Relaxed crystal structures

TlCu(SO4)(OH) (P21/m), relaxed in r2SCAN+rVV10:
{"group": "P2_1/m", "cell": {"a": 4.442, "b": 5.809, "c": 8.771, "beta": 95.23}, "sites": [["Tl", "2e", 0.114, 0.25, 0.3962], ["Cu", "2a", 0, 0, 0], ["H", "2e", 0.4086, 0.25, 0.1073], ["S", "2e", 0.4864, 0.25, 0.7747], ["O", "2e", 0.1902, 0.25, 0.109], ["O", "2e", 0.6579, 0.25, 0.6397], ["O", "2e", 0.7095, 0.25, 0.9207], ["O", "4f", 0.3039, 0.0396, 0.783]]}
